Relaxed structures from a DFT study of the reaction H* + H* → H2(g) (recombinative desorption; both atoms leave one Ge atom) with both atoms from the first of two neighbouring top atoms that aren't dimerised (GeH-H and GeH-H) on H-covered Si(001)-2×1, with its top layer of Ge

They can include metastable forms and reference structures, such as a clean host or a free molecule. Learned potentials proposed many of the starting structures, and made any amorphous part.

A slab (Ge16H50Si96), relaxed in r2SCAN+rVV10 with the first 64 atoms held:
162
Lattice="15.3748 0 0 0 15.3748 0 0 0 27.5" pbc="T T F"
H 1.922 0.789 6
H 5.766 0.789 6
H 9.609 0.789 6
H 13.453 0.789 6
H 1.922 3.055 6
H 5.766 3.055 6
H 9.609 3.055 6
H 13.453 3.055 6
H 1.922 4.633 6
H 5.766 4.633 6
H 9.609 4.633 6
H 13.453 4.633 6
H 1.922 6.899 6
H 5.766 6.899 6
H 9.609 6.899 6
H 13.453 6.899 6
H 1.922 8.476 6
H 5.766 8.476 6
H 9.609 8.476 6
H 13.453 8.476 6
H 1.922 10.742 6
H 5.766 10.742 6
H 9.609 10.742 6
H 13.453 10.742 6
H 1.922 12.32 6
H 5.766 12.32 6
H 9.609 12.32 6
H 13.453 12.32 6
H 1.922 14.586 6
H 5.766 14.586 6
H 9.609 14.586 6
H 13.453 14.586 6
Si 1.922 1.922 6.968
Si 5.766 1.922 6.968
Si 9.609 1.922 6.968
Si 13.453 1.922 6.968
Si 1.922 5.766 6.968
Si 5.766 5.766 6.968
Si 9.609 5.766 6.968
Si 13.453 5.766 6.968
Si 1.922 9.609 6.968
Si 5.766 9.609 6.968
Si 9.609 9.609 6.968
Si 13.453 9.609 6.968
Si 1.922 13.453 6.968
Si 5.766 13.453 6.968
Si 9.609 13.453 6.968
Si 13.453 13.453 6.968
Si 0 1.922 8.327
Si 3.844 1.922 8.327
Si 7.687 1.922 8.327
Si 11.531 1.922 8.327
Si 0 5.766 8.327
Si 3.844 5.766 8.327
Si 7.687 5.766 8.327
Si 11.531 5.766 8.327
Si 0 9.609 8.327
Si 3.844 9.609 8.327
Si 7.687 9.609 8.327
Si 11.531 9.609 8.327
Si 0 13.453 8.327
Si 3.844 13.453 8.327
Si 7.687 13.453 8.327
Si 11.531 13.453 8.327
Si 3.874 0 9.685
Si 7.658 0 9.684
Si 11.561 0 9.684
Si 15.345 0 9.685
Si 3.867 3.84 9.676
Si 7.67 3.848 9.693
Si 11.548 3.848 9.693
Si 15.351 3.84 9.676
Si 3.872 7.687 9.682
Si 7.655 7.687 9.684
Si 11.564 7.687 9.684
Si 15.347 7.687 9.682
Si 3.867 11.535 9.676
Si 7.67 11.527 9.693
Si 11.548 11.527 9.693
Si 15.351 11.535 9.676
Si 1.922 0 10.966
Si 9.609 0 10.965
Si 1.922 3.841 10.964
Si 9.609 3.879 11.013
Si 1.922 7.687 10.965
Si 9.609 7.687 10.963
Si 1.922 11.533 10.964
Si 9.609 11.496 11.013
Si 5.766 0 11.119
Si 13.452 0 11.119
Si 5.758 3.829 11.096
Si 13.46 3.829 11.096
Si 5.762 7.687 11.116
Si 13.456 7.687 11.116
Si 5.758 11.546 11.096
Si 13.46 11.546 11.096
Si 1.922 1.921 12.284
Si 9.609 1.925 12.288
Si 1.922 5.763 12.282
Si 1.922 9.611 12.281
Si 1.922 13.453 12.285
Si 9.609 13.45 12.288
Si 9.609 5.826 12.351
Si 9.609 9.549 12.351
Si 5.765 1.922 12.516
Si 13.453 1.922 12.516
Si 5.752 5.739 12.485
Si 13.466 5.739 12.485
Si 5.752 9.636 12.485
Si 13.466 9.636 12.485
Si 5.765 13.453 12.516
Si 13.453 13.452 12.516
Si 0.098 1.922 13.76
Si 3.745 1.922 13.76
Si 7.786 1.923 13.762
Si 11.432 1.923 13.762
Si 0.096 5.761 13.752
Si 3.748 5.761 13.751
Si 7.736 5.763 13.768
Si 11.482 5.763 13.768
Si 0.096 9.613 13.751
Si 3.748 9.613 13.751
Si 7.736 9.611 13.769
Si 11.482 9.612 13.768
Si 0.098 13.452 13.76
Si 3.745 13.452 13.76
Si 7.786 13.452 13.762
Si 11.432 13.452 13.762
Ge 0.677 0 15.035
Ge 3.167 0 15.035
Ge 8.364 0 15.039
Ge 10.854 0 15.039
Ge 0.676 3.845 15.034
Ge 3.166 3.845 15.034
Ge 8.363 3.847 15.04
Ge 10.857 3.847 15.039
Ge 0.679 7.687 15.018
Ge 3.164 7.687 15.018
Ge 0.677 11.529 15.034
Ge 3.167 11.529 15.034
Ge 8.362 11.528 15.039
Ge 10.856 11.528 15.04
Ge 7.54 7.687 15.141
Ge 11.676 7.687 15.141
H 6.127 7.687 15.741
H 13.088 7.687 15.745
H 8.521 7.687 16.313
H 10.693 7.687 16.31
H 0.111 0 16.462
H 3.733 0.001 16.462
H 7.798 -0.001 16.466
H 11.42 0 16.466
H 0.108 3.846 16.46
H 3.734 3.847 16.46
H 7.804 3.835 16.47
H 11.416 3.835 16.469
H 0.137 7.687 16.453
H 3.706 7.688 16.453
H 0.108 11.527 16.46
H 3.734 11.527 16.461
H 7.803 11.54 16.469
H 11.415 11.539 16.469

A slab (Ge16H48Si96), relaxed in r2SCAN+rVV10 with the first 64 atoms held:
160
Lattice="15.3748 0 0 0 15.3748 0 0 0 27.5" pbc="T T F"
H 1.922 0.789 6
H 5.766 0.789 6
H 9.609 0.789 6
H 13.453 0.789 6
H 1.922 3.055 6
H 5.766 3.055 6
H 9.609 3.055 6
H 13.453 3.055 6
H 1.922 4.633 6
H 5.766 4.633 6
H 9.609 4.633 6
H 13.453 4.633 6
H 1.922 6.899 6
H 5.766 6.899 6
H 9.609 6.899 6
H 13.453 6.899 6
H 1.922 8.476 6
H 5.766 8.476 6
H 9.609 8.476 6
H 13.453 8.476 6
H 1.922 10.742 6
H 5.766 10.742 6
H 9.609 10.742 6
H 13.453 10.742 6
H 1.922 12.32 6
H 5.766 12.32 6
H 9.609 12.32 6
H 13.453 12.32 6
H 1.922 14.586 6
H 5.766 14.586 6
H 9.609 14.586 6
H 13.453 14.586 6
Si 1.922 1.922 6.968
Si 5.766 1.922 6.968
Si 9.609 1.922 6.968
Si 13.453 1.922 6.968
Si 1.922 5.766 6.968
Si 5.766 5.766 6.968
Si 9.609 5.766 6.968
Si 13.453 5.766 6.968
Si 1.922 9.609 6.968
Si 5.766 9.609 6.968
Si 9.609 9.609 6.968
Si 13.453 9.609 6.968
Si 1.922 13.453 6.968
Si 5.766 13.453 6.968
Si 9.609 13.453 6.968
Si 13.453 13.453 6.968
Si 0 1.922 8.327
Si 3.844 1.922 8.327
Si 7.687 1.922 8.327
Si 11.531 1.922 8.327
Si 0 5.766 8.327
Si 3.844 5.766 8.327
Si 7.687 5.766 8.327
Si 11.531 5.766 8.327
Si 0 9.609 8.327
Si 3.844 9.609 8.327
Si 7.687 9.609 8.327
Si 11.531 9.609 8.327
Si 0 13.453 8.327
Si 3.844 13.453 8.327
Si 7.687 13.453 8.327
Si 11.531 13.453 8.327
Si 3.873 0 9.683
Si 7.657 0 9.683
Si 11.559 0 9.685
Si 15.344 0 9.685
Si 3.875 3.843 9.683
Si 7.661 3.845 9.688
Si 11.552 3.846 9.689
Si 15.349 3.842 9.681
Si 3.875 7.687 9.682
Si 7.655 7.687 9.683
Si 11.564 7.687 9.679
Si 15.349 7.687 9.683
Si 3.875 11.531 9.683
Si 7.661 11.53 9.688
Si 11.552 11.528 9.689
Si 15.349 11.532 9.681
Si 1.921 0 10.966
Si 9.607 0 10.966
Si 1.924 3.842 10.965
Si 9.605 3.86 10.988
Si 1.924 7.687 10.965
Si 9.614 7.687 10.956
Si 1.924 11.533 10.965
Si 9.605 11.515 10.988
Si 5.764 0 11.117
Si 13.45 0 11.12
Si 5.766 3.843 11.117
Si 13.455 3.833 11.107
Si 5.764 7.687 11.118
Si 13.454 7.687 11.112
Si 5.766 11.532 11.117
Si 13.455 11.541 11.107
Si 1.922 1.921 12.285
Si 9.604 1.923 12.286
Si 1.926 5.764 12.282
Si 9.589 5.799 12.307
Si 1.926 9.61 12.282
Si 9.589 9.577 12.306
Si 1.922 13.453 12.285
Si 9.604 13.452 12.287
Si 5.767 1.921 12.515
Si 13.45 1.922 12.521
Si 5.778 5.763 12.512
Si 13.469 5.756 12.498
Si 5.778 9.611 12.512
Si 13.469 9.618 12.498
Si 5.767 13.454 12.515
Si 13.45 13.453 12.521
Si 11.445 5.72 13.735
Si 11.445 9.655 13.735
Si 0.098 1.922 13.761
Si 3.747 1.921 13.759
Si 7.783 1.928 13.764
Si 11.426 1.92 13.762
Si 0.104 5.762 13.758
Si 3.754 5.764 13.752
Si 7.774 5.853 13.794
Si 7.774 9.522 13.794
Si 0.104 9.613 13.758
Si 3.754 9.611 13.752
Si 7.783 13.447 13.764
Si 0.098 13.453 13.761
Si 3.747 13.453 13.759
Si 11.426 13.455 13.762
Ge 0.678 0 15.037
Ge 3.168 0 15.035
Ge 8.356 0 15.037
Ge 10.846 0 15.04
Ge 0.682 3.842 15.036
Ge 3.172 3.845 15.033
Ge 10.827 3.833 15.043
Ge 8.334 3.877 15.016
Ge 0.682 7.687 15.03
Ge 3.175 7.687 15.027
Ge 11.208 7.688 15.024
Ge 0.682 11.532 15.036
Ge 3.172 11.529 15.033
Ge 8.334 11.498 15.015
Ge 10.826 11.543 15.043
Ge 7.832 7.687 15.404
H 9.638 7.688 15.567
H 11.896 7.688 16.398
H 0.111 -0.001 16.463
H 3.733 0 16.463
H 7.795 0 16.466
H 11.417 0.001 16.465
H 0.113 3.847 16.462
H 3.737 3.847 16.46
H 7.796 3.851 16.455
H 11.413 3.854 16.461
H 0.115 7.687 16.457
H 3.739 7.687 16.456
H 0.113 11.527 16.462
H 3.737 11.529 16.46
H 7.796 11.523 16.455
H 11.412 11.522 16.462
